Relaxed structures: Pmn21 AgCd2GaS4(100) on P-62m CaAgAs(10-10)

2 cells of AgCd2GaS4(100) on 3 of CaAgAs(10-10), with [010] along [1-210]; the film is strained by +4.0% and −3.2% in the plane and −0.6% along its normal. The learned potential PET-MAD placed the film on the substrate, for up to three pairs of terminations. DFT then relaxed up to 6 Å on each side of the interface, with the rest of the substrate held and the rest of the film rigid, and the same atoms of each slab alone.

The interface (48 Ag, 36 As, 36 Ca, 24 Cd, 12 Ga and 48 S atoms), relaxed in r2SCAN+rVV10:
204
Lattice="0 7.1804 0 -12.7925 0 0 0 0 60.48" pbc="T T F"
Ag -10.664 1.228 6.505
Ag -6.4 1.228 6.505
Ag -2.136 1.228 6.505
As -10.658 3.754 6.733
As -6.394 3.754 6.733
As -2.13 3.754 6.733
Ca -12.79 5.638 7.101
Ca -8.526 5.638 7.101
Ca -4.262 5.638 7.101
Ca -8.531 2.271 8.331
Ca -4.267 2.271 8.331
Ca -0.003 2.271 8.331
As -10.661 7.157 8.775
As -6.397 7.157 8.775
As -2.133 7.157 8.775
Ag -10.664 4.495 9.328
Ag -6.4 4.495 9.328
Ag -2.136 4.495 9.328
Ca -8.529 6.577 10.834
Ca -4.265 6.577 10.834
Ca -0.001 6.577 10.834
Ag -10.659 1.818 10.854
Ag -6.395 1.818 10.854
Ag -2.131 1.818 10.854
As -8.529 3.613 10.91
As -4.265 3.613 10.91
As -0.001 3.613 10.91
Ag -10.66 4.486 12.384
Ag -6.396 4.486 12.384
Ag -2.132 4.486 12.384
As -10.66 0 12.905
As -6.396 0 12.905
As -2.132 0 12.905
Ca -8.528 2.104 13.406
Ca -4.264 2.104 13.406
Ca 0 2.104 13.406
Ca -8.528 5.695 14.477
Ca -4.264 5.695 14.477
Ca 0 5.695 14.477
As -10.66 3.59 14.978
As -6.396 3.59 14.978
As -2.132 3.59 14.978
Ag -10.66 0.896 15.499
Ag -6.396 0.896 15.499
Ag -2.132 0.896 15.499
As -8.528 0 17.051
As -4.264 0 17.051
As 0 0 17.051
Ca -8.528 2.971 17.051
Ca -4.264 2.971 17.051
Ca 0 2.971 17.051
Ag -10.66 5.388 17.051
Ag -6.396 5.388 17.051
Ag -2.132 5.388 17.051
Ag -10.66 0.896 18.602
Ag -6.396 0.896 18.602
Ag -2.132 0.896 18.602
As -10.66 3.59 19.123
As -6.396 3.59 19.123
As -2.132 3.59 19.123
Ca -8.528 5.695 19.624
Ca -4.264 5.695 19.624
Ca 0 5.695 19.624
Ca -8.528 2.104 20.696
Ca -4.264 2.104 20.696
Ca 0 2.104 20.696
As -10.66 0 21.196
As -6.396 0 21.196
As -2.132 0 21.196
Ag -10.66 4.486 21.717
Ag -6.396 4.486 21.717
Ag -2.132 4.486 21.717
Ag -10.66 1.798 23.269
Ag -6.396 1.798 23.269
Ag -2.132 1.798 23.269
As -8.528 3.59 23.269
As -4.264 3.59 23.269
As 0 3.59 23.269
Ca -8.528 6.562 23.269
Ca -4.264 6.562 23.269
Ca 0 6.562 23.269
Ag -10.66 4.486 24.821
Ag -6.396 4.486 24.821
Ag -2.132 4.486 24.821
As -10.685 0.01 25.282
As -6.364 7.174 25.313
As -2.137 7.16 25.369
Ca -4.25 2.095 25.804
Ca -0.008 2.11 25.83
Ca -8.54 2.075 25.872
Ca -8.534 5.691 26.784
Ca -12.791 5.687 26.908
Ca -4.248 5.662 26.966
As -10.675 3.6 27.384
As -6.397 3.552 27.407
As -2.118 3.502 27.512
Ag -10.731 0.974 27.837
Ag -6.371 0.864 27.902
Ag -2.081 0.837 28.001
Ag -10.519 5.579 29.129
As -8.588 0.171 29.201
Ag -6.608 5.527 29.198
Ca -4.348 2.764 29.373
Ag -2.049 5.488 29.378
As -12.605 0.04 29.546
Ca -12.71 2.982 29.631
Ca -8.545 3.105 29.567
As -4.303 6.956 29.689
Ag -2.146 0.818 31.015
S -10.618 3.404 31.379
Ga -11.806 5.546 31.476
Ag -9.162 0.845 31.561
S -7.116 4.532 31.559
S -1.047 4.615 31.641
Ga -4.958 5.316 31.599
S -3.827 3.319 31.848
Cd -5.222 1.756 33.193
Cd -11.625 1.853 33.192
Cd -8.254 5.887 33.347
S -10.812 6.515 33.256
S -1.277 1.298 33.465
S -4.509 6.462 33.488
S -7.679 1.293 33.558
Cd -2.02 5.991 33.552
Ag -11.447 5.054 35.263
Ga -8.421 2.453 35.384
Ga -2.008 2.45 35.35
S -10.678 2.608 35.403
S -4.26 2.555 35.432
S -7.662 4.615 35.424
Ag -5.128 4.914 35.383
S -1.183 4.598 35.458
S -7.715 1.397 37.272
S -1.318 1.397 37.272
Cd -8.372 6.107 37.36
Cd -1.976 6.107 37.36
Cd -11.573 1.407 37.451
Cd -5.177 1.407 37.451
S -10.912 6.12 37.542
S -4.515 6.12 37.542
Ag -8.351 2.619 39.43
Ag -1.954 2.619 39.43
S -10.894 2.848 39.426
S -4.498 2.848 39.426
Ga -11.592 5.03 39.429
S -7.465 5.006 39.43
Ga -5.196 5.03 39.429
S -1.069 5.006 39.43
S -10.915 6.117 41.319
S -4.519 6.117 41.319
Cd -11.568 1.406 41.404
Cd -5.172 1.406 41.404
Cd -8.377 6.11 41.497
Cd -1.98 6.11 41.497
S -7.713 1.397 41.585
S -1.317 1.397 41.585
S -10.666 2.512 43.472
Ga -8.396 2.484 43.473
S -4.269 2.512 43.472
Ga -2 2.484 43.473
S -7.699 4.666 43.473
S -1.303 4.666 43.473
Ag -11.549 4.898 43.479
Ag -5.153 4.898 43.479
S -7.715 1.397 45.362
S -1.318 1.397 45.362
Cd -11.573 1.407 45.541
Cd -5.177 1.407 45.541
Cd -8.372 6.107 45.45
Cd -1.976 6.107 45.45
S -10.912 6.12 45.632
S -4.515 6.12 45.632
Ag -8.351 2.619 47.52
Ag -1.954 2.619 47.52
S -10.894 2.848 47.516
S -4.498 2.848 47.516
Ga -11.592 5.03 47.519
S -7.465 5.006 47.52
Ga -5.196 5.03 47.519
S -1.069 5.006 47.52
S -10.927 6.139 49.408
S -4.531 6.139 49.408
Cd -11.606 1.442 49.478
Cd -5.21 1.442 49.478
Cd -8.384 6.058 49.596
Cd -1.988 6.058 49.596
S -7.751 1.353 49.657
S -1.354 1.353 49.657
S -7.656 4.604 51.55
S -1.259 4.604 51.55
Ga -8.454 2.431 51.563
Ga -2.058 2.431 51.563
S -10.736 2.54 51.573
S -4.34 2.54 51.573
Ag -11.483 5.084 51.667
Ag -5.087 5.084 51.667
Cd -11.765 0.818 53.071
Cd -5.369 0.818 53.071
Cd -8.772 6.224 53.121
Cd -2.376 6.224 53.121
S -7.788 1.345 53.429
S -1.391 1.345 53.429
S -11.01 5.896 53.997
S -4.614 5.896 53.997

The strained slab of Pmn21 AgCd2GaS4(100) alone (12 Ag, 24 Cd, 12 Ga and 48 S atoms), relaxed in r2SCAN+rVV10:
96
Lattice="0 7.1804 0 -12.7925 0 0 0 0 36" pbc="T T F"
S -7.397 5.267 6.565
S -1 5.268 6.566
S -10.882 2.83 6.701
S -4.484 2.832 6.702
Ag -8.476 3.172 7.346
Ag -2.078 3.173 7.346
Ga -11.83 4.694 7.32
Ga -5.434 4.695 7.32
Cd -11.568 1.412 8.655
Cd -5.172 1.412 8.654
S -10.881 6.129 8.752
Cd -8.329 6.082 8.755
S -4.484 6.128 8.752
Cd -1.933 6.081 8.756
S -7.703 1.391 8.95
S -1.306 1.39 8.95
S -10.659 2.459 10.798
Ga -8.39 2.481 10.83
S -4.264 2.458 10.798
Ga -1.994 2.48 10.83
S -7.696 4.674 10.805
S -1.299 4.673 10.807
Ag -11.549 4.819 10.891
Ag -5.152 4.819 10.89
S -7.7 1.395 12.71
S -1.304 1.395 12.71
Cd -8.358 6.105 12.798
Cd -1.961 6.105 12.798
Cd -11.559 1.405 12.889
Cd -5.162 1.405 12.889
S -10.897 6.117 12.979
S -4.501 6.117 12.979
Ag -8.336 2.616 14.868
Ag -1.94 2.616 14.868
S -10.88 2.846 14.864
S -4.483 2.846 14.864
Ga -11.577 5.028 14.867
S -7.45 5.004 14.868
Ga -5.181 5.028 14.867
S -1.054 5.004 14.868
Cd -11.554 1.404 16.841
Cd -5.157 1.404 16.841
S -10.9 6.115 16.756
S -4.504 6.115 16.756
Cd -8.362 6.108 16.934
Cd -1.966 6.108 16.934
S -7.698 1.395 17.022
S -1.302 1.395 17.022
S -10.651 2.51 18.91
Ga -8.381 2.482 18.91
S -4.255 2.51 18.91
Ga -1.985 2.482 18.91
S -7.684 4.664 18.91
S -1.288 4.664 18.91
Ag -11.534 4.896 18.916
Ag -5.138 4.896 18.916
S -7.7 1.395 20.8
S -1.304 1.395 20.8
Cd -8.358 6.105 20.887
Cd -1.961 6.105 20.887
Cd -11.559 1.405 20.978
Cd -5.162 1.405 20.978
S -10.897 6.117 21.069
S -4.501 6.117 21.069
Ag -8.336 2.616 22.957
Ag -1.94 2.616 22.957
S -10.88 2.846 22.954
S -4.483 2.846 22.954
Ga -11.577 5.028 22.957
S -7.45 5.004 22.957
Ga -5.181 5.028 22.957
S -1.054 5.004 22.957
S -10.913 6.137 24.845
S -4.516 6.137 24.845
Cd -11.592 1.439 24.916
Cd -5.196 1.439 24.916
Cd -8.369 6.056 25.034
Cd -1.973 6.056 25.034
S -7.736 1.351 25.095
S -1.34 1.351 25.095
Ga -8.44 2.429 27
Ga -2.043 2.429 27
S -10.722 2.538 27.011
S -4.325 2.538 27.011
S -7.641 4.602 26.987
S -1.245 4.602 26.987
Ag -11.468 5.082 27.105
Ag -5.072 5.082 27.105
Cd -11.751 0.816 28.508
Cd -5.355 0.816 28.508
Cd -8.758 6.222 28.559
Cd -2.362 6.222 28.559
S -7.773 1.343 28.867
S -1.377 1.343 28.867
S -10.995 5.894 29.435
S -4.599 5.894 29.435

The interface (48 Ag, 36 As, 36 Ca, 24 Cd, 12 Ga and 48 S atoms), relaxed in r2SCAN+rVV10:
204
Lattice="0 7.1804 0 -12.7925 0 0 0 0 60.48" pbc="T T F"
Ag -10.664 1.228 6.528
Ag -6.4 1.228 6.528
Ag -2.136 1.228 6.528
As -10.658 3.754 6.756
As -6.394 3.754 6.756
As -2.13 3.754 6.756
Ca -12.79 5.638 7.124
Ca -8.526 5.638 7.124
Ca -4.262 5.638 7.124
Ca -8.531 2.271 8.354
Ca -4.267 2.271 8.354
Ca -0.003 2.271 8.354
As -10.661 7.157 8.799
As -6.397 7.157 8.799
As -2.133 7.157 8.799
Ag -10.664 4.495 9.351
Ag -6.4 4.495 9.351
Ag -2.136 4.495 9.351
Ag -10.659 1.818 10.877
Ag -6.395 1.818 10.877
Ag -2.131 1.818 10.877
As -8.529 3.613 10.933
As -4.265 3.613 10.933
As -0.001 3.613 10.933
Ca -8.529 6.577 10.857
Ca -4.265 6.577 10.857
Ca -0.001 6.577 10.857
Ag -10.66 4.486 12.407
Ag -6.396 4.486 12.407
Ag -2.132 4.486 12.407
As -10.66 0 12.928
As -6.396 0 12.928
As -2.132 0 12.928
Ca -8.528 2.104 13.429
Ca -4.264 2.104 13.429
Ca 0 2.104 13.429
Ca -8.528 5.695 14.5
Ca -4.264 5.695 14.5
Ca 0 5.695 14.5
As -10.66 3.59 15.001
As -6.396 3.59 15.001
As -2.132 3.59 15.001
Ag -10.66 0.896 15.522
Ag -6.396 0.896 15.522
Ag -2.132 0.896 15.522
As -8.528 0 17.074
As -4.264 0 17.074
As 0 0 17.074
Ca -8.528 2.971 17.074
Ca -4.264 2.971 17.074
Ca 0 2.971 17.074
Ag -10.66 5.388 17.074
Ag -6.396 5.388 17.074
Ag -2.132 5.388 17.074
Ag -10.66 0.896 18.626
Ag -6.396 0.896 18.626
Ag -2.132 0.896 18.626
As -10.66 3.59 19.146
As -6.396 3.59 19.146
As -2.132 3.59 19.146
Ca -8.528 5.695 19.647
Ca -4.264 5.695 19.647
Ca 0 5.695 19.647
Ca -8.528 2.104 20.719
Ca -4.264 2.104 20.719
Ca 0 2.104 20.719
As -10.66 0 21.219
As -6.396 0 21.219
As -2.132 0 21.219
Ag -10.66 4.486 21.74
Ag -6.396 4.486 21.74
Ag -2.132 4.486 21.74
Ag -10.66 1.798 23.292
Ag -6.396 1.798 23.292
Ag -2.132 1.798 23.292
As -8.528 3.59 23.292
As -4.264 3.59 23.292
As 0 3.59 23.292
Ca -8.528 6.562 23.292
Ca -4.264 6.562 23.292
Ca 0 6.562 23.292
Ag -10.66 4.486 24.844
Ag -6.396 4.486 24.844
Ag -2.132 4.486 24.844
As -10.678 0.018 25.342
As -6.372 7.173 25.31
As -2.131 7.168 25.365
Ca -8.518 2.098 25.849
Ca -4.234 2.091 25.877
Ca -0.037 2.108 25.918
Ca -8.497 5.688 26.81
Ca -4.231 5.612 26.921
Ca -0.064 5.667 26.944
As -6.408 3.544 27.398
As -10.649 3.634 27.442
As -2.138 3.53 27.591
Ag -6.407 0.882 27.857
Ag -10.626 1.015 27.871
Ag -2.162 0.866 28
Ag -10.554 5.646 29.131
Ag -6.512 5.524 29.203
As -8.521 0.104 29.293
As -12.689 0.131 29.408
As -4.289 7.12 29.42
Ca -8.551 3.15 29.575
Ag -2.191 5.42 29.558
Ca -4.544 2.852 29.676
Ca -12.466 3.009 29.792
Cd -1.942 0.78 31.177
S -6.668 4.024 31.387
S -1.041 4.421 31.6
Cd -4.66 5.577 31.557
Cd -11.846 5.915 31.637
Cd -8.384 0.817 31.756
S -10.293 2.703 31.761
S -3.524 2.52 32.136
Ag -7.591 5.418 33.254
S -10.154 6.45 33.403
S -0.482 1.157 33.457
Ga -11.052 1.465 33.532
S -6.86 0.856 33.706
Ga -4.622 1.303 33.651
Ag -1.257 5.918 33.65
S -3.781 6.336 33.727
Cd -10.945 4.909 35.38
Cd -1.454 2.216 35.539
S -10.397 2.406 35.477
Cd -4.682 4.77 35.503
Cd -7.874 2.2 35.588
S -3.993 2.345 35.574
S -7.206 4.663 35.691
S -0.675 4.667 35.758
S -7.161 0.806 37.578
S -0.765 0.806 37.578
Ag -11.011 1.038 37.584
Ag -4.615 1.038 37.584
S -10.127 5.832 37.577
Ga -7.858 5.804 37.578
S -3.731 5.832 37.577
Ga -1.462 5.804 37.578
S -7.176 4.718 39.467
S -0.78 4.718 39.467
Cd -7.834 2.248 39.555
Cd -1.438 2.248 39.555
Cd -11.035 4.728 39.646
Cd -4.639 4.728 39.646
S -10.373 2.26 39.737
S -3.977 2.26 39.737
S -6.927 1.146 41.625
S -0.53 1.146 41.625
Ga -11.054 1.17 41.624
Ga -4.658 1.17 41.624
Ag -7.813 5.939 41.625
Ag -1.416 5.939 41.625
S -10.356 6.169 41.621
S -3.96 6.169 41.621
S -10.377 2.258 43.514
S -3.981 2.258 43.514
Cd -11.03 4.727 43.599
Cd -4.634 4.727 43.599
Cd -7.839 2.251 43.691
Cd -1.442 2.251 43.691
S -7.175 4.718 43.78
S -0.778 4.718 43.78
S -7.161 0.806 45.667
S -0.765 0.806 45.667
Ag -11.011 1.038 45.673
Ag -4.615 1.038 45.673
S -10.127 5.832 45.667
Ga -7.858 5.804 45.667
S -3.731 5.832 45.667
Ga -1.462 5.804 45.667
Cd -7.834 2.248 47.645
Cd -1.438 2.248 47.645
S -7.176 4.718 47.557
S -0.78 4.718 47.557
Cd -11.035 4.728 47.736
Cd -4.639 4.728 47.736
S -10.373 2.26 47.826
S -3.977 2.26 47.826
Ag -7.826 6.013 49.649
Ag -1.43 6.013 49.649
Ga -11.066 1.172 49.705
S -6.939 1.195 49.736
Ga -4.669 1.172 49.705
S -0.543 1.195 49.736
S -10.368 6.159 49.727
S -3.972 6.159 49.727
S -10.379 2.262 51.586
S -3.983 2.262 51.586
S -7.159 4.705 51.786
S -0.762 4.705 51.786
Cd -11.002 4.753 51.779
Cd -4.606 4.753 51.779
Cd -7.847 2.24 51.88
Cd -1.451 2.24 51.88
Ag -11.149 0.484 53.193
Ag -4.753 0.484 53.193
Ga -8.108 6.139 53.217
Ga -1.711 6.139 53.217
S -7.157 0.824 53.835
S -0.761 0.824 53.835
S -10.071 5.568 53.971
S -3.675 5.568 53.971

The strained slab of Pmn21 AgCd2GaS4(100) alone (12 Ag, 24 Cd, 12 Ga and 48 S atoms), relaxed in r2SCAN+rVV10:
96
Lattice="0 7.1804 0 -12.7925 0 0 0 0 36" pbc="T T F"
S -7.247 4.915 6.562
S -0.85 4.915 6.564
S -10.416 2.285 7.133
S -4.022 2.286 7.133
Cd -11.406 4.587 7.444
Cd -5.01 4.587 7.442
Cd -7.997 2.811 7.49
Cd -1.603 2.812 7.491
Ag -7.718 5.726 8.894
Ag -1.321 5.726 8.895
S -6.969 1.089 8.987
S -0.573 1.089 8.988
Ga -11.084 1.198 9
Ga -4.688 1.198 9.001
S -10.287 6.205 9.015
S -3.89 6.205 9.014
S -10.384 2.278 10.907
S -3.988 2.279 10.908
Cd -11.014 4.753 10.968
Cd -4.617 4.754 10.968
Cd -7.843 2.187 11.081
Cd -1.446 2.187 11.082
S -7.161 4.669 11.153
S -0.765 4.668 11.153
S -7.128 0.781 13.044
S -0.731 0.781 13.044
Ag -10.978 1.013 13.05
Ag -4.581 1.013 13.05
S -10.094 5.807 13.044
Ga -7.824 5.779 13.044
S -3.698 5.807 13.044
Ga -1.428 5.779 13.044
S -7.143 4.692 14.933
S -0.747 4.692 14.933
Cd -7.801 2.222 15.021
Cd -1.404 2.222 15.021
Cd -11.002 4.702 15.112
Cd -4.605 4.702 15.112
S -10.34 2.235 15.203
S -3.944 2.235 15.203
Ga -11.021 1.145 17.09
S -6.893 1.121 17.091
Ga -4.624 1.145 17.09
S -0.497 1.121 17.091
Ag -7.779 5.914 17.091
Ag -1.383 5.914 17.091
S -10.323 6.144 17.088
S -3.926 6.144 17.088
S -10.344 2.232 18.98
S -3.947 2.232 18.98
Cd -10.997 4.702 19.065
Cd -4.601 4.702 19.065
Cd -7.805 2.225 19.158
Cd -1.409 2.225 19.158
S -7.141 4.692 19.246
S -0.745 4.692 19.246
S -7.128 0.781 21.134
S -0.731 0.781 21.134
Ag -10.978 1.013 21.14
Ag -4.581 1.013 21.14
S -10.094 5.807 21.134
Ga -7.824 5.779 21.134
S -3.698 5.807 21.134
Ga -1.428 5.779 21.134
S -7.143 4.692 23.023
S -0.747 4.692 23.023
Cd -7.801 2.222 23.111
Cd -1.404 2.222 23.111
Cd -11.002 4.702 23.202
Cd -4.605 4.702 23.202
S -10.34 2.235 23.293
S -3.944 2.235 23.293
Ag -7.793 5.988 25.115
Ag -1.397 5.988 25.115
Ga -11.032 1.146 25.171
Ga -4.636 1.146 25.171
S -6.906 1.17 25.202
S -0.509 1.17 25.202
S -10.335 6.134 25.193
S -3.939 6.134 25.193
S -10.345 2.237 27.052
S -3.949 2.237 27.052
Cd -10.969 4.728 27.245
Cd -4.572 4.728 27.245
Cd -7.814 2.215 27.347
Cd -1.417 2.215 27.347
S -7.125 4.679 27.252
S -0.729 4.679 27.252
Ag -11.116 0.459 28.659
Ag -4.719 0.459 28.659
Ga -8.074 6.114 28.684
Ga -1.678 6.114 28.684
S -7.124 0.798 29.301
S -0.728 0.798 29.301
S -10.038 5.543 29.438
S -3.642 5.543 29.438

The interface (48 Ag, 36 As, 36 Ca, 24 Cd, 12 Ga and 48 S atoms), relaxed in r2SCAN+rVV10:
204
Lattice="0 7.1804 0 -12.7925 0 0 0 0 61.44" pbc="T T F"
As -8.528 0.005 6.966
As -4.264 0.005 6.966
As 0.001 0.005 6.966
Ca -8.529 2.899 7.054
Ca -4.265 2.899 7.054
Ca -0.001 2.899 7.054
Ag -10.661 5.588 7.222
Ag -6.397 5.588 7.222
Ag -2.132 5.588 7.222
Ag -10.665 0.902 8.515
Ag -6.401 0.902 8.515
Ag -2.137 0.902 8.515
As -10.66 3.571 8.968
As -6.396 3.571 8.968
As -2.132 3.571 8.968
Ca -8.529 5.732 9.567
Ca -4.265 5.732 9.567
Ca -0.001 5.732 9.567
Ca -8.529 2.072 10.61
Ca -4.265 2.072 10.61
Ca -0.001 2.072 10.61
As -10.661 7.178 11.132
As -6.397 7.178 11.132
As -2.133 7.178 11.132
Ag -10.66 4.486 11.62
Ag -6.396 4.486 11.62
Ag -2.132 4.486 11.62
Ag -10.66 1.798 13.171
Ag -6.396 1.798 13.171
Ag -2.132 1.798 13.171
As -8.528 3.59 13.171
As -4.264 3.59 13.171
As 0 3.59 13.171
Ca -8.528 6.562 13.171
Ca -4.264 6.562 13.171
Ca 0 6.562 13.171
Ag -10.66 4.486 14.723
Ag -6.396 4.486 14.723
Ag -2.132 4.486 14.723
As -10.66 0 15.244
As -6.396 0 15.244
As -2.132 0 15.244
Ca -8.528 2.104 15.745
Ca -4.264 2.104 15.745
Ca 0 2.104 15.745
Ca -8.528 5.695 16.816
Ca -4.264 5.695 16.816
Ca 0 5.695 16.816
As -10.66 3.59 17.317
As -6.396 3.59 17.317
As -2.132 3.59 17.317
Ag -10.66 0.896 17.838
Ag -6.396 0.896 17.838
Ag -2.132 0.896 17.838
As -8.528 0 19.39
As -4.264 0 19.39
As 0 0 19.39
Ca -8.528 2.971 19.39
Ca -4.264 2.971 19.39
Ca 0 2.971 19.39
Ag -10.66 5.388 19.39
Ag -6.396 5.388 19.39
Ag -2.132 5.388 19.39
Ag -10.66 0.896 20.941
Ag -6.396 0.896 20.941
Ag -2.132 0.896 20.941
As -10.66 3.59 21.462
As -6.396 3.59 21.462
As -2.132 3.59 21.462
Ca -8.528 5.695 21.963
Ca -4.264 5.695 21.963
Ca 0 5.695 21.963
Ca -8.528 2.104 23.035
Ca -4.264 2.104 23.035
Ca 0 2.104 23.035
As -10.66 0 23.535
As -6.396 0 23.535
As -2.132 0 23.535
Ag -10.66 4.486 24.056
Ag -6.396 4.486 24.056
Ag -2.132 4.486 24.056
Ag -10.654 1.808 25.579
Ag -6.368 1.812 25.605
Ag -2.147 1.81 25.607
As -12.766 3.589 25.622
As -8.525 3.59 25.588
As -4.266 3.588 25.615
Ca -8.503 6.562 25.585
Ca -4.257 6.564 25.637
Ca -0.015 6.557 25.588
Ag -10.625 4.505 27.112
Ag -6.382 4.538 27.14
Ag -2.166 4.54 27.124
As -6.398 0.001 27.616
As -2.107 7.173 27.64
As -10.65 7.143 27.676
Ca -8.476 2.116 28.123
Ca -0.055 2.08 28.138
Ca -4.219 2.116 28.279
Ca -0.002 5.64 29.236
Ca -8.499 5.76 29.287
As -2.001 3.557 29.641
Ca -4.273 5.652 29.591
As -10.663 3.431 29.72
As -6.493 3.575 29.722
Ag -10.691 0.916 30.104
Ag -6.256 0.988 30.058
Ag -2.237 0.949 30.163
S -9.858 4.492 31.587
S -0.596 6.729 31.688
Ag -4.304 0.693 31.836
Ga -7.309 4.461 31.794
Ga -1.812 4.634 31.809
S -7.44 6.771 31.756
S -3.893 5.249 32.33
Ag -10.982 6.567 32.416
S -0.761 3.516 33.545
Cd -1.405 1.044 33.622
Cd -7.686 1.031 33.785
S -7.132 3.506 33.818
Cd -11.04 3.586 33.77
S -10.264 1.139 34.025
Cd -4.581 3.623 34.049
S -3.858 1.24 34.229
S -0.507 0.022 35.806
Ag -1.237 4.719 35.769
S -10.353 4.996 35.8
Ga -11.045 0.025 35.892
Ag -7.818 4.792 35.945
S -6.872 7.134 35.892
Ga -4.6 7.143 35.943
S -3.79 5.033 36.011
S -10.324 1.089 37.777
S -3.928 1.089 37.777
Cd -10.982 3.559 37.865
Cd -4.586 3.559 37.865
Cd -7.787 1.079 37.956
Cd -1.39 1.079 37.956
S -7.125 3.547 38.047
S -0.729 3.547 38.047
Ga -7.806 4.637 39.934
Ga -1.409 4.637 39.934
S -10.075 4.661 39.935
S -3.678 4.661 39.935
S -7.108 6.818 39.931
S -0.711 6.818 39.931
Ag -10.961 7.048 39.935
Ag -4.564 7.048 39.935
S -7.128 3.549 41.824
S -0.732 3.549 41.824
Cd -7.782 1.08 41.909
Cd -1.386 1.08 41.909
Cd -10.987 3.556 42.001
Cd -4.59 3.556 42.001
S -10.323 1.089 42.09
S -3.926 1.089 42.09
Ga -11.006 0.003 43.977
Ga -4.609 0.003 43.977
Ag -7.763 4.769 43.983
Ag -1.366 4.769 43.983
S -10.309 5.001 43.977
S -3.913 5.001 43.977
S -6.879 7.155 43.977
S -0.483 7.155 43.977
S -10.324 1.089 45.867
S -3.928 1.089 45.867
Cd -7.787 1.079 46.046
Cd -1.39 1.079 46.046
Cd -10.982 3.559 45.955
Cd -4.586 3.559 45.955
S -7.125 3.547 46.136
S -0.729 3.547 46.136
Ga -7.806 4.637 48.024
Ga -1.409 4.637 48.024
S -10.075 4.661 48.025
S -3.678 4.661 48.025
S -7.108 6.818 48.021
S -0.711 6.818 48.021
Ag -10.961 7.048 48.025
Ag -4.564 7.048 48.025
S -7.141 3.527 49.912
S -0.744 3.527 49.912
Cd -7.82 1.045 49.983
Cd -1.424 1.045 49.983
Cd -10.993 3.609 50.101
Cd -4.597 3.609 50.101
S -10.36 1.133 50.162
S -3.964 1.133 50.162
Ga -11.064 0.055 52.068
Ga -4.668 0.055 52.068
S -10.265 5.062 52.055
S -3.869 5.062 52.055
S -6.95 7.127 52.078
S -0.554 7.127 52.078
Ag -7.697 4.583 52.172
Ag -1.3 4.583 52.172
Cd -7.979 1.668 53.576
Cd -1.583 1.668 53.576
Cd -11.382 3.443 53.626
Cd -4.986 3.443 53.626
S -10.398 1.141 53.934
S -4.001 1.141 53.934
S -7.223 3.77 54.502
S -0.827 3.77 54.502
